Relaxed point defects in BaSrBiInS5 (Cmc21)

Each is one defect in a periodic cell, named by the atoms that it adds and removes. Nearby atoms may have rearranged, and its site needn't be the most stable one. Unless it was free, the lattice is the bulk crystal's, which may come from another functional.

S in place of one Sr atom (Ba6Bi6In6S31Sr5, charge -1, atomic moments summing to 0.6 μB), loosely relaxed in r2SCAN+rVV10:
54
Lattice="-6.1407 -9.0584 0 6.1407 -9.0584 0 0 0 12.6518" pbc="T T T"
Ba -0.001 -16.097 0.038
S -0.013 -12.93 0.191
S -2.054 -3.83 0.157
S 2.06 -3.836 0.164
S -2.003 -9.84 1.614
S -0.002 -0.844 1.589
S 2.033 -9.83 1.653
Bi -0.005 -3.843 1.998
Bi -2.019 -12.987 2.086
Bi 2.022 -12.966 2.073
S -4.012 -6.468 2.316
S 4.041 -6.487 2.355
S 0.014 -6.433 2.38
In -4.069 -9.935 2.957
In 4.099 -9.904 3.023
In 0.002 -9.946 3.087
S -0.001 -12.292 4.028
S -2.027 -3.24 4.002
S 2.02 -3.194 4.027
Sr -2.055 -6.466 4.617
S 0.147 -17.034 4.722
Sr 2.072 -6.578 4.663
S -4.024 -8.709 5.139
S -0.068 -8.752 5.183
S 3.946 -8.831 5.211
Ba 1.998 -11.06 6.345
Ba -0.025 -1.978 6.33
Ba -2.038 -11.065 6.351
S -2.146 -14.197 6.483
S 2.146 -14.201 6.489
S 0.008 -5.139 6.483
S -2.053 -8.238 8.008
S 2.038 -8.228 7.996
S 0.003 -17.392 8.084
Bi -0.001 -14.331 8.178
Bi -2.071 -5.152 8.346
Bi 2.078 -5.143 8.35
S -0.015 -11.724 8.713
S -4.095 -11.593 8.73
S 4.076 -11.604 8.731
In -4.082 -8.139 9.438
In -0.002 -8.072 9.406
In 4.073 -8.144 9.422
S -1.997 -14.805 10.296
S 2.001 -14.797 10.298
S 0.007 -5.742 10.396
Sr -2.039 -11.462 11.032
Sr 2.031 -11.47 11.024
Sr -0.002 -2.36 11.028
S 0.003 -9.295 11.484
S 4.066 -9.277 11.545
S -4.076 -9.271 11.558
Ba -2.026 -7.016 12.614
Ba 2.042 -7.023 12.627

S in place of one Sr atom (Ba6Bi6In6S31Sr5, charge -3, atomic moments summing to 0.7 μB), loosely relaxed in r2SCAN+rVV10:
54
Lattice="-6.1407 -9.0584 0 6.1407 -9.0584 0 0 0 12.6518" pbc="T T T"
Ba 0.002 -16.094 0.005
S -2.072 -3.833 0.135
S 2.061 -3.835 0.139
S -0.001 -12.937 0.17
S -2.063 -9.815 1.655
S 2.062 -9.791 1.682
S 0.006 -0.803 1.652
Bi -0.012 -3.867 2.017
Bi -2.042 -12.979 2.06
Bi 2.039 -12.969 2.054
S -4 -6.473 2.257
S 4.024 -6.484 2.286
S -0.015 -6.457 2.379
In -4.096 -9.952 3.074
In -0.009 -9.899 3.064
In 4.111 -9.898 3.084
S 2.003 -3.332 3.948
S -0.005 -12.212 3.991
S -2.006 -3.282 3.95
Sr -2.134 -6.717 4.641
Sr 2.097 -6.697 4.622
S 0.176 -15.293 5.065
S -3.987 -8.976 5.244
S 4.046 -8.886 5.245
S 0.002 -8.764 5.208
Ba 2.055 -11.019 6.349
Ba 0.005 -2.022 6.302
Ba -2.023 -11.063 6.363
S -2.473 -14.152 6.484
S 2.431 -14.128 6.462
S -0.006 -5.193 6.512
Bi -0.033 -14.681 7.45
S -2.096 -8.208 7.995
S 2.078 -8.209 8.014
S -0.01 -17.434 8.099
Bi -1.963 -5.205 8.464
Bi 1.955 -5.2 8.468
S 0.008 -11.361 8.713
S -4.135 -11.616 8.779
S 4.131 -11.619 8.775
In -0.015 -8.646 9.301
In -4.085 -8.091 9.465
In 4.072 -8.099 9.477
S -2.025 -14.818 10.329
S 2.012 -14.813 10.322
S -0.028 -5.913 10.405
Sr -2.028 -11.527 10.994
Sr 2.025 -11.532 10.985
Sr -0.004 -2.387 11.045
S -4.075 -9.305 11.545
S -0.001 -9.342 11.619
S 4.058 -9.306 11.559
Ba -2.037 -7.035 12.57
Ba 2.022 -7.025 12.584

S in place of one Bi atom (Ba6Bi5In6S31Sr6, charge +1), relaxed in r2SCAN+rVV10:
54
Lattice="-6.1407 -9.0584 0 6.1407 -9.0584 0 0 0 12.6518" pbc="T T T"
S 0.003 -12.949 0.175
S -1.976 -3.893 0.21
S 1.98 -3.896 0.209
S -2.05 -9.913 1.608
S 2.058 -9.916 1.607
S 0.003 -0.856 1.67
Bi -2.044 -12.971 2.052
Bi 2.045 -12.976 2.051
Bi 0.001 -3.912 2.072
S -4.076 -6.503 2.419
S 0.004 -6.522 2.418
S 4.083 -6.499 2.419
In 0.003 -10.028 2.994
In -4.074 -10.024 3.053
In 4.08 -10.023 3.054
S 0.004 -12.385 4.001
S -2.123 -3.336 4.089
S 2.132 -3.338 4.087
Sr 0.003 -15.808 4.654
Sr -1.991 -6.693 4.682
Sr 1.997 -6.698 4.682
S 0.004 -8.867 5.125
S -4.078 -8.835 5.161
S 4.085 -8.835 5.162
Ba -2.054 -10.983 6.302
Ba 2.063 -10.986 6.301
Ba 0.004 -1.997 6.353
S 0.01 -5.188 6.469
S -1.625 -14.137 6.723
S 1.633 -14.14 6.728
S 0.003 -17.255 7.934
S -2.076 -8.205 7.914
S 2.086 -8.21 7.918
S 0.002 -13.994 8.04
Bi -2.038 -5.135 8.448
Bi 2.046 -5.136 8.441
S 0.005 -12.006 8.677
S -4.082 -11.626 8.758
S 4.087 -11.623 8.76
In 0.004 -8.095 9.25
In -4.136 -8.011 9.359
In 4.143 -8.008 9.363
S 0.006 -5.703 10.244
S -2.19 -14.758 10.373
S 2.208 -14.762 10.375
Sr -2.097 -11.534 11.081
Sr 2.105 -11.525 11.088
Sr 0.004 -2.306 11.073
S -0.002 -9.366 11.298
S -4.087 -9.236 11.46
S 4.09 -9.238 11.462
Ba 0.001 -16.106 12.618
Ba -2.027 -7.098 12.631
Ba 2.036 -7.098 12.63

S in place of one In atom (Ba6Bi6In5S31Sr6, charge +3), loosely relaxed in r2SCAN+rVV10:
54
Lattice="-6.1407 -9.0584 0 6.1407 -9.0584 0 0 0 12.6518" pbc="T T T"
Ba 2.037 -7.098 0.025
S 0.033 -12.904 0.137
S 2.047 -3.971 0.128
S -2.157 -3.781 0.184
S -2.762 -9.787 0.854
S -0.259 -0.73 1.663
Bi -2.143 -12.86 1.899
Bi 2.05 -12.937 1.969
S 1.807 -9.735 2.068
Bi -0.022 -3.867 2.078
S -4.102 -6.422 2.372
S 0.002 -6.433 2.432
S 4.127 -6.321 2.416
In -4.29 -9.916 2.916
S 0.094 -9.977 3.256
In 4.066 -10.025 3.271
S 2.016 -3.229 3.911
S 0.014 -11.899 4.002
S -2.02 -3.356 4.043
Sr -2.053 -6.553 4.644
Sr 0.048 -15.847 4.721
Sr 2.139 -6.538 4.663
S -3.958 -8.854 5.046
S 0.143 -8.914 4.993
S 4.115 -8.814 5.328
S 2.025 -14.268 6.439
S -1.936 -14.219 6.43
Ba -2.072 -11.077 6.373
Ba 2.138 -11.108 6.438
Ba 0.057 -2.039 6.351
S 0.041 -5.25 6.467
S -1.932 -8.317 7.981
S 2.073 -8.221 7.974
S 0.104 -17.479 8.182
Bi 0.043 -14.315 8.335
Bi -1.998 -5.234 8.321
Bi 2.103 -5.186 8.359
S 0.031 -11.717 8.703
S 4.132 -11.717 8.75
S -4.088 -11.608 8.786
In -3.917 -8.213 9.426
In 0.08 -8.155 9.432
In 4.094 -8.186 9.431
S -2.054 -14.833 10.31
S 0.053 -5.719 10.289
S 2.119 -14.958 10.363
Sr -1.983 -11.625 10.928
Sr 2.024 -11.441 10.953
Sr -0.055 -2.537 11.012
S -0.039 -9.291 11.538
S 4.079 -9.318 11.557
S -4.08 -9.457 11.865
Ba -0.042 -16.055 12.644
Ba -1.973 -6.878 12.624

S in place of one In atom (Ba6Bi6In5S31Sr6, charge +1), relaxed in r2SCAN+rVV10:
54
Lattice="-6.1407 -9.0584 0 6.1407 -9.0584 0 0 0 12.6518" pbc="T T T"
Ba -2.063 -7.107 0.038
Ba 2.059 -7.097 0.042
S -0.003 -12.911 0.145
S -2.09 -3.901 0.15
S 2.082 -3.908 0.152
S -2.167 -9.888 1.743
S -0.011 -0.803 1.655
S 2.123 -9.844 1.811
Bi -2.101 -12.867 1.949
Bi 2.098 -12.88 1.946
Bi -0.002 -3.894 2.074
S -0.005 -6.479 2.424
S -4.131 -6.412 2.415
S 4.136 -6.419 2.415
In -4.162 -9.991 3.092
In 4.162 -9.984 3.113
S 0.019 -9.942 3.216
S 0.008 -11.862 3.94
S -2.008 -3.345 4.003
S 2.001 -3.349 4.004
Sr -2.108 -6.578 4.645
Sr 2.111 -6.575 4.635
Sr -0.002 -15.875 4.752
S 0.021 -8.93 4.998
S -4.061 -8.867 5.221
S 4.068 -8.866 5.241
Ba 0.005 -2.052 6.336
S -1.982 -14.219 6.418
S 1.987 -14.223 6.42
Ba -2.1 -11.078 6.381
Ba 2.105 -11.082 6.388
S 0.004 -5.267 6.456
S 0 -17.316 7.968
S -2.015 -8.263 7.968
S 2.023 -8.262 7.971
Bi 0.003 -14.253 8.345
Bi -2.038 -5.214 8.346
Bi 2.05 -5.209 8.344
S -4.114 -11.674 8.743
S 4.117 -11.678 8.744
S -0.004 -11.643 8.712
In -4.088 -8.159 9.368
In 0.004 -8.157 9.416
In 4.09 -8.16 9.379
S -2.068 -14.83 10.304
S 2.073 -14.83 10.303
S 0.002 -5.741 10.295
Sr -2.041 -11.455 10.99
Sr 2.034 -11.467 10.976
Sr -0.002 -2.393 11.04
S -4.1 -9.292 11.497
S 0.002 -9.289 11.539
S 4.078 -9.297 11.51
Ba -0.003 -16.105 12.648

S in place of one In atom (Ba6Bi6In5S31Sr6, charge +2, atomic moments summing to 0.7 μB), loosely relaxed in r2SCAN+rVV10:
54
Lattice="-6.1407 -9.0584 0 6.1407 -9.0584 0 0 0 12.6518" pbc="T T T"
Ba 2.037 -7.061 0.014
S 0.005 -12.922 0.135
S 2.07 -3.915 0.143
S -2.137 -3.849 0.164
S -2.371 -9.93 1.353
S -0.142 -0.777 1.653
Bi 2.068 -12.962 1.947
Bi -2.112 -12.873 1.929
S 1.848 -9.75 2.031
Bi -0.019 -3.887 2.077
S -0.019 -6.458 2.424
S -4.113 -6.439 2.395
S 4.136 -6.407 2.407
In -4.198 -9.973 2.99
In 4.115 -10.019 3.207
S 0.142 -9.985 3.252
S 0.023 -11.904 3.992
S -2.027 -3.351 4.022
S 2.004 -3.312 3.958
Sr 2.135 -6.52 4.638
Sr -2.073 -6.585 4.673
Sr 0.021 -15.866 4.756
S 0.164 -8.92 4.991
S -4.01 -8.87 5.123
S 4.08 -8.841 5.285
Ba 0.043 -2.042 6.347
S 2.009 -14.251 6.438
S -1.959 -14.202 6.42
Ba -2.082 -11.063 6.391
Ba 2.132 -11.111 6.439
S 0.023 -5.254 6.46
S 0.022 -17.359 8.035
S -1.991 -8.267 7.976
S 2.037 -8.253 7.972
Bi 0.016 -14.272 8.348
Bi 2.075 -5.195 8.347
Bi -2.017 -5.22 8.351
S 0.002 -11.664 8.706
S 4.143 -11.685 8.75
S -4.103 -11.656 8.754
In -4.043 -8.166 9.394
In 0.032 -8.158 9.422
In 4.078 -8.174 9.407
S -2.063 -14.834 10.305
S 2.093 -14.845 10.314
S 0.026 -5.726 10.296
Sr 2.026 -11.489 10.931
Sr -2.027 -11.473 10.975
Sr -0.016 -2.406 11.034
S 0.014 -9.291 11.543
S 4.038 -9.311 11.547
S -4.086 -9.312 11.562
Ba -0.023 -16.102 12.621
Ba -2.03 -7.028 12.63

Ba in place of one S atom (Ba7Bi6In6S29Sr6, charge +2), loosely relaxed in r2SCAN+rVV10:
54
Lattice="-6.1407 -9.0584 0 6.1407 -9.0584 0 0 0 12.6518" pbc="T T T"
Ba 0 -16.287 0.052
S -1.844 -3.851 0.257
S 1.832 -3.857 0.255
S -2.056 -9.91 1.448
S 2.049 -9.924 1.451
Bi -1.756 -12.995 1.728
Bi 1.753 -13.011 1.7
S -0.006 -1.011 1.878
Bi 0.001 -3.799 2.029
S -4.168 -6.493 2.416
S 4.172 -6.487 2.416
S 0.003 -6.678 2.498
In -0.002 -9.199 2.608
In -3.897 -10.126 3.082
In 3.885 -10.137 3.089
S -3.606 -12.395 4.07
S 3.572 -12.391 4.095
Ba 0.047 -12.542 4.625
Sr -2.132 -6.536 4.705
Sr 2.141 -6.53 4.701
Sr -0.001 -16.137 4.75
S 0.002 -9.424 5.017
S -3.992 -8.884 5.158
S 3.992 -8.88 5.156
Ba -0.007 -2.062 6.212
S 0.003 -5.187 6.386
S -1.859 -14.191 6.458
S 1.892 -14.204 6.479
Ba -2.261 -10.923 6.681
Ba 2.265 -10.903 6.709
S 0.003 -17.25 7.932
S -2.034 -8.12 7.945
S 2.045 -8.104 7.948
Bi 0.006 -14.209 8.445
Bi -1.989 -5.144 8.381
Bi 1.997 -5.135 8.383
S -4.228 -11.614 8.84
S -0.003 -11.573 8.773
S 4.231 -11.624 8.849
In -4.096 -8.075 9.354
In 0.003 -8.129 9.364
In 4.105 -8.071 9.359
S 0.012 -5.703 10.226
S -2.177 -14.756 10.307
S 2.186 -14.76 10.31
Sr -2.091 -11.401 11.058
Sr 2.092 -11.407 11.058
Sr 0.002 -2.299 11.109
S -4.079 -9.219 11.472
S 0 -9.226 11.498
S 4.074 -9.221 11.472
S -0.008 -13.162 12.388
Ba -2.066 -7 12.645
Ba 2.07 -7.005 12.647

Ba in place of one S atom (Ba7Bi6In6S29Sr6, charge +4), relaxed in r2SCAN+rVV10:
54
Lattice="-6.1407 -9.0584 0 6.1407 -9.0584 0 0 0 12.6518" pbc="T T T"
Ba -0.005 -16.065 0.031
S -1.878 -3.956 0.057
S 1.9 -3.934 0.108
S -0.019 -12.876 0.226
S -2.141 -9.929 1.445
S 2.135 -9.927 1.443
Bi 2.339 -12.934 1.721
S -0.001 -1.025 1.731
Bi -2.3 -12.935 1.765
Bi -0.007 -3.805 2.152
In -0.002 -9.262 2.508
S 0.003 -6.725 2.547
S -4.144 -6.379 2.503
S 4.151 -6.392 2.511
In -3.996 -9.985 3.064
In 3.991 -9.974 3.058
S -2.157 -3.336 3.974
S 2.088 -3.338 3.985
Ba 0.063 -13.002 4.139
S -0.004 -9.965 4.797
Sr -2.12 -6.552 4.793
Sr 2.129 -6.537 4.798
Sr -0.001 -16.233 5.035
S -3.941 -8.915 5.197
S 3.942 -8.917 5.197
Ba -0.006 -2.052 6.343
S -1.843 -14.127 6.355
S 1.894 -14.139 6.392
S -0.008 -5.189 6.461
Ba -2.201 -10.982 6.669
Ba 2.19 -10.97 6.683
S 0.002 -17.267 7.952
S -2.033 -8.127 7.955
S 2.042 -8.122 7.952
Bi 0.006 -14.165 8.419
Bi -2.001 -5.123 8.424
Bi 2.002 -5.121 8.423
S -0.006 -11.57 8.831
S -4.205 -11.615 8.863
S 4.198 -11.615 8.862
In 0.004 -8.103 9.365
In -4.096 -8.045 9.367
In 4.102 -8.047 9.366
S -2.092 -14.72 10.319
S 2.094 -14.724 10.332
S 0.022 -5.666 10.251
Sr -2.052 -11.365 11.036
Sr 2.048 -11.363 11.024
Sr 0.001 -2.192 11.065
S -4.107 -9.178 11.487
S -0.001 -9.201 11.511
S 4.098 -9.18 11.486
Ba -2.078 -7.094 12.624
Ba 2.079 -7.082 12.622

Ba in place of one S atom (Ba7Bi6In6S29Sr6, charge -2), relaxed in r2SCAN+rVV10:
54
Lattice="-6.1407 -9.0584 0 6.1407 -9.0584 0 0 0 12.6518" pbc="T T T"
S 0.002 -12.91 0.142
S -1.97 -3.846 0.209
S 1.969 -3.848 0.199
S -2.062 -9.826 1.608
S 2.054 -9.834 1.598
S 0.007 -0.872 1.633
Bi -2.085 -12.855 1.917
Bi 2.078 -12.86 1.925
Bi -0.003 -3.947 2.085
S -4.051 -6.417 2.345
S 4.049 -6.412 2.329
S -0.005 -6.564 2.429
In -4.094 -10.039 3.008
In 4.093 -10.042 2.988
In 0 -9.674 2.995
S -0.001 -12.109 3.907
S -2.086 -3.337 4.019
S 2.097 -3.349 4.02
Sr -0.013 -14.849 4.259
Sr -2.059 -6.635 4.844
Sr 2.046 -6.62 4.821
S -3.957 -8.958 5.136
S 3.954 -8.933 5.099
S 0.002 -8.815 5.235
Ba -2.01 -11.124 6.388
Ba 2.027 -11.104 6.395
Ba 0.015 -2.309 6.364
S -1.958 -14.346 6.535
S 1.944 -14.335 6.521
S 0.002 -5.285 6.568
Ba -0.017 -16.795 6.708
S -2.07 -8.087 8.044
S 2.083 -8.129 8.052
Bi -2.111 -5.322 8.566
Bi 2.087 -5.348 8.563
S -4.088 -11.664 8.736
S 4.102 -11.629 8.725
S -0.003 -11.233 8.732
Bi 0.027 -14.463 8.976
In -4.432 -8.749 9.171
In -0.004 -8.732 9.161
In 4.452 -8.607 9.263
S -0.006 -5.587 10.366
S -2.145 -14.504 10.614
S 2.16 -14.456 10.64
Sr -2.044 -11.421 10.983
Sr 2.05 -11.39 10.981
Sr -0.003 -2.404 11.026
S -4.063 -9.278 11.581
S 4.064 -9.277 11.632
S -0.005 -9.205 11.567
Ba 0.007 -16.144 12.548
Ba -2.036 -7.055 12.527
Ba 2.027 -7.048 12.533

Ba in place of one S atom (Ba7Bi6In6S29Sr6, charge +3, atomic moments summing to 0.6 μB), relaxed in r2SCAN+rVV10:
54
Lattice="-6.1407 -9.0584 0 6.1407 -9.0584 0 0 0 12.6518" pbc="T T T"
Ba -0.001 -16.159 0.052
S -1.836 -3.876 0.191
S 1.833 -3.874 0.206
S -2.121 -9.876 1.415
S 2.121 -9.882 1.419
Bi -2.076 -12.899 1.647
Bi 2.077 -12.905 1.631
S 0 -1.003 1.818
Bi -0.009 -3.778 2.164
In 0.001 -9.254 2.534
S 0.005 -6.717 2.55
S -4.207 -6.356 2.498
S 4.212 -6.352 2.501
In -3.936 -10.043 3.078
In 3.934 -10.049 3.082
S -2.254 -3.329 4.028
S 2.234 -3.329 4.016
Ba 0.029 -13.003 4.325
Sr -2.143 -6.478 4.732
Sr 2.153 -6.466 4.73
S -0.006 -9.943 4.827
Sr 0.001 -16.265 4.967
S -3.909 -8.888 5.182
S 3.909 -8.884 5.18
Ba -0.005 -2.076 6.28
S -1.869 -14.195 6.453
S 1.898 -14.199 6.467
S 0.001 -5.211 6.453
Ba -2.227 -10.995 6.654
Ba 2.22 -10.982 6.661
S 0.003 -17.273 7.94
S -2.027 -8.15 7.958
S 2.038 -8.141 7.957
Bi -1.991 -5.142 8.422
Bi 2 -5.137 8.422
Bi 0.008 -14.18 8.467
S -4.221 -11.624 8.85
S -0.003 -11.571 8.803
S 4.216 -11.629 8.849
In -4.094 -8.061 9.356
In 0.005 -8.116 9.377
In 4.102 -8.058 9.356
S -2.123 -14.741 10.331
S 2.132 -14.746 10.334
S 0.012 -5.691 10.26
Sr -2.074 -11.346 11.003
Sr 2.075 -11.347 10.998
Sr 0.001 -2.229 11.087
S -4.099 -9.185 11.482
S 0 -9.197 11.525
S 4.094 -9.185 11.48
S -0.005 -12.992 12.587
Ba -2.079 -7.019 12.647
Ba 2.083 -7.019 12.646

Ba in place of one S atom (Ba7Bi6In6S29Sr6, charge -1, atomic moments summing to 0.7 μB), relaxed in r2SCAN+rVV10:
54
Lattice="-6.1407 -9.0584 0 6.1407 -9.0584 0 0 0 12.6518" pbc="T T T"
S 0.014 -12.91 0.138
S 1.967 -3.855 0.193
S -2.002 -3.843 0.191
S -2.057 -9.822 1.61
S 2.055 -9.84 1.622
S 0.011 -0.869 1.623
Bi -2.083 -12.856 1.92
Bi 2.075 -12.856 1.937
Bi -0.008 -3.947 2.068
S -4.036 -6.419 2.345
S 4.041 -6.411 2.312
S -0.027 -6.552 2.418
In -4.096 -10.041 2.999
In 4.11 -10.042 2.992
In -0.005 -9.727 3.011
S -0.013 -12.155 3.923
S 2.094 -3.359 4.001
S -2.079 -3.333 4.026
Sr -0.026 -14.928 4.239
Sr -2.065 -6.646 4.815
Sr 2.055 -6.627 4.759
S -3.976 -8.959 5.134
S 4.027 -8.893 5.091
S 0.021 -8.818 5.235
Ba 0.045 -2.343 6.323
Ba -1.995 -11.125 6.359
Ba 2.062 -11.088 6.374
S -1.974 -14.356 6.536
S 1.92 -14.329 6.521
S 0.019 -5.324 6.556
Ba 0.01 -16.799 6.773
S 2.132 -8.181 8.104
S -2.086 -8.119 8.069
Bi 2.013 -5.373 8.519
Bi -2.118 -5.289 8.547
S -4.053 -11.706 8.738
S 4.142 -11.601 8.701
S 0.011 -11.278 8.741
Bi -0.062 -14.306 8.905
In -4.37 -8.969 9.148
In -0.004 -8.728 9.188
In 4.429 -8.174 9.466
S -0.031 -5.595 10.354
S 2.091 -14.474 10.529
S -2.168 -14.535 10.607
Sr -2.043 -11.419 11.045
Sr 2.083 -11.367 10.983
Sr -0.021 -2.411 11.032
S -4.061 -9.298 11.586
S -0.007 -9.218 11.578
S 4.076 -9.245 11.658
Ba -2.055 -7.047 12.5
Ba 0.036 -16.132 12.597
Ba 2.002 -7.048 12.575

Ba in place of one In atom (Ba7Bi6In5S30Sr6, charge -1), loosely relaxed in r2SCAN+rVV10:
54
Lattice="-6.1407 -9.0584 0 6.1407 -9.0584 0 0 0 12.6518" pbc="T T T"
Ba -0.001 -16.101 0.054
S -0.002 -12.899 0.22
S -1.999 -3.983 0.15
S 1.99 -3.983 0.15
S -2.507 -10.068 1.309
S 2.498 -10.065 1.318
S -0.003 -0.911 1.589
Bi -0.006 -3.926 2.002
Bi -2.058 -12.95 2.113
Bi 2.044 -12.948 2.114
S -0.001 -6.562 2.43
S -4.066 -6.514 2.444
S 4.064 -6.516 2.444
Ba -0.007 -9.704 2.719
In -4.172 -10.03 3.039
In 4.167 -10.03 3.043
S -0.004 -12.56 4.066
S -2.037 -3.341 4.057
S 2.034 -3.342 4.054
Sr 0 -15.657 4.712
Sr -2.026 -6.681 4.838
Sr 2.026 -6.683 4.836
S -4.091 -8.862 5.147
S 4.098 -8.861 5.15
S 0.004 -8.784 5.495
Ba -2.023 -11.03 6.332
Ba 2.027 -11.029 6.334
Ba 0.002 -1.981 6.335
S -2.066 -14.216 6.535
S 2.074 -14.216 6.535
S 0.006 -5.122 6.542
S 0.003 -17.182 7.838
S -2.078 -8.194 7.979
S 2.084 -8.195 7.981
Bi 0.005 -14.154 8.399
Bi -2.04 -5.139 8.41
Bi 2.05 -5.139 8.409
S -4.096 -11.606 8.76
S 0 -11.57 8.796
S 4.097 -11.608 8.76
In -4.152 -8.058 9.309
In 4.159 -8.06 9.311
In 0.002 -8.158 9.351
S -2.003 -14.758 10.357
S 2.014 -14.755 10.356
S 0.005 -5.798 10.351
Sr -2.097 -11.439 11.112
Sr 2.095 -11.437 11.112
Sr -0.002 -2.41 11.057
S -4.188 -9.222 11.39
S 4.179 -9.224 11.392
S -0.004 -9.275 11.522
Ba -2.104 -7.107 12.624
Ba 2.1 -7.107 12.626

Sr in place of one S atom (Ba6Bi6In6S29Sr7, charge +2), loosely relaxed in r2SCAN+rVV10:
54
Lattice="-6.1407 -9.0584 0 6.1407 -9.0584 0 0 0 12.6518" pbc="T T T"
Ba -2.012 -7.067 0.001
Ba 2.009 -7.063 0.007
Ba 0.002 -16.101 0.065
S -0.003 -12.901 0.092
S -1.987 -3.871 0.129
S 1.989 -3.871 0.127
S -2.074 -9.822 1.704
S 2.07 -9.826 1.7
S 0 -0.857 1.668
Bi -2.083 -12.85 1.911
Bi 2.079 -12.852 1.917
Bi -0.003 -3.931 2.02
S -4.016 -6.413 2.34
S 4.015 -6.411 2.335
S -0.003 -6.528 2.44
In -4.132 -10.029 3.071
In 4.128 -10.031 3.066
In 0 -9.834 3.071
S 0.005 -12.271 3.926
S -2.109 -3.364 3.999
S 2.112 -3.363 4.001
Sr -0.007 -15.111 4.211
Sr -2.068 -6.698 4.706
Sr 2.063 -6.696 4.701
S -4.138 -8.886 5.205
S 4.142 -8.879 5.193
S 0.002 -8.846 5.269
Ba 0.002 -2.424 6.21
Ba -2.039 -11.109 6.313
Ba 2.049 -11.11 6.315
S 0 -5.417 6.537
S -1.884 -14.425 6.562
S 1.88 -14.43 6.567
Sr -0.003 -16.827 6.808
S -2.172 -8.337 8.147
S 2.177 -8.338 8.132
Bi -2.048 -5.27 8.429
Bi 2.055 -5.266 8.422
Bi 0.007 -14.077 8.646
S -4.11 -11.704 8.686
S 4.121 -11.695 8.689
S 0.002 -11.562 8.774
In 0.003 -8.196 9.397
In -4.263 -8.132 9.589
In 4.24 -8.141 9.592
S 0 -5.766 10.288
S -2.105 -14.763 10.444
S 2.108 -14.737 10.44
Sr -2.086 -11.368 11.026
Sr 2.092 -11.376 11.033
Sr 0.004 -2.384 11.015
S 0.004 -9.288 11.551
S -4.115 -9.292 11.68
S 4.117 -9.296 11.681

Sr in place of one S atom (Ba6Bi6In6S29Sr7, charge +4), relaxed in r2SCAN+rVV10:
54
Lattice="-6.1407 -9.0584 0 6.1407 -9.0584 0 0 0 12.6518" pbc="T T T"
Ba 0.001 -16.05 0.034
Ba -2.111 -7.009 0.001
Ba 2.113 -7.008 0
S 0.004 -12.857 0.133
S -2.067 -3.857 0.134
S 2.065 -3.852 0.148
S 2.181 -9.86 1.404
S -2.173 -9.85 1.399
S 0.008 -1.005 1.726
Bi -2.168 -12.784 1.827
Bi 2.185 -12.797 1.824
Bi -0.004 -3.765 2.163
In 0.005 -9.31 2.468
S -4.209 -6.311 2.546
S 0.008 -6.783 2.6
S 4.223 -6.298 2.553
In -3.988 -9.959 3.054
In 4.001 -9.968 3.052
S -2.023 -3.315 3.98
S 2.016 -3.313 3.972
Sr 0.019 -13.463 4.181
S -0.016 -10.679 4.445
Sr -2.15 -6.434 4.755
Sr 2.161 -6.42 4.756
Sr 0 -16.389 5.173
S -3.833 -8.907 5.188
S 3.833 -8.905 5.18
S -1.835 -14.166 6.373
S 1.871 -14.158 6.381
Ba -0.007 -2.08 6.354
S 0 -5.205 6.484
Ba -2.147 -11.017 6.628
Ba 2.131 -11 6.63
S 0.002 -17.326 7.981
S -2.009 -8.149 7.966
S 2.019 -8.139 7.964
Bi 0.01 -14.158 8.445
Bi -2.012 -5.119 8.427
Bi 2.005 -5.119 8.435
S -4.185 -11.612 8.842
S -0.006 -11.575 8.841
S 4.171 -11.615 8.835
In -4.079 -8.06 9.363
In 0.004 -8.065 9.403
In 4.086 -8.058 9.365
S -2.085 -14.73 10.308
S 2.098 -14.736 10.315
S 0.011 -5.615 10.288
Sr -2.051 -11.306 11.026
Sr 2.049 -11.303 11.02
Sr -0.004 -2.227 11.061
S -4.124 -9.167 11.491
S 4.118 -9.166 11.492
S -0.001 -9.137 11.556

Sr in place of one S atom (Ba6Bi6In6S29Sr7, charge -2), loosely relaxed in r2SCAN+rVV10:
54
Lattice="-6.1407 -9.0584 0 6.1407 -9.0584 0 0 0 12.6518" pbc="T T T"
S -0.001 -12.899 0.153
S -1.947 -3.851 0.206
S 1.949 -3.846 0.198
S 2.084 -9.815 1.642
S 0.005 -0.848 1.635
S -2.091 -9.809 1.653
Bi 2.092 -12.853 1.926
Bi -2.099 -12.844 1.924
Bi -0.003 -3.942 2.093
S -4.036 -6.413 2.331
S 4.035 -6.405 2.316
S -0.002 -6.548 2.447
In 4.126 -10.007 3.043
In 0.001 -9.739 2.997
In -4.129 -10.003 3.062
S 0.001 -12.174 3.913
S -2.105 -3.308 4.04
S 2.113 -3.315 4.045
Sr -0.009 -14.97 4.245
Sr 2.056 -6.643 4.839
Sr -2.066 -6.655 4.861
S -4.1 -8.888 5.188
S 4.095 -8.868 5.156
S -0.001 -8.841 5.22
Ba -2.02 -11.113 6.382
Ba 2.034 -11.096 6.392
Ba 0.011 -2.27 6.389
S -1.929 -14.383 6.538
S 1.91 -14.369 6.527
S -0.002 -5.284 6.551
Sr -0.023 -16.698 6.749
S -2.054 -8.105 8.017
S 2.07 -8.146 8.034
Bi -2.107 -5.35 8.547
Bi 2.11 -5.371 8.546
S -4.081 -11.688 8.729
S 4.093 -11.656 8.722
S -0.007 -11.215 8.719
Bi 0.043 -14.467 8.983
In -4.438 -8.78 9.077
In -0.004 -8.69 9.201
In 4.459 -8.657 9.183
S -0.003 -5.666 10.336
S -2.153 -14.496 10.609
S 2.171 -14.45 10.644
Sr -2.046 -11.426 10.968
Sr 2.046 -11.397 10.965
Sr -0.002 -2.401 11.022
S -4.073 -9.267 11.512
S 4.066 -9.272 11.579
S -0.004 -9.23 11.595
Ba 0.007 -16.145 12.51
Ba -2.035 -7.064 12.526
Ba 2.026 -7.051 12.531
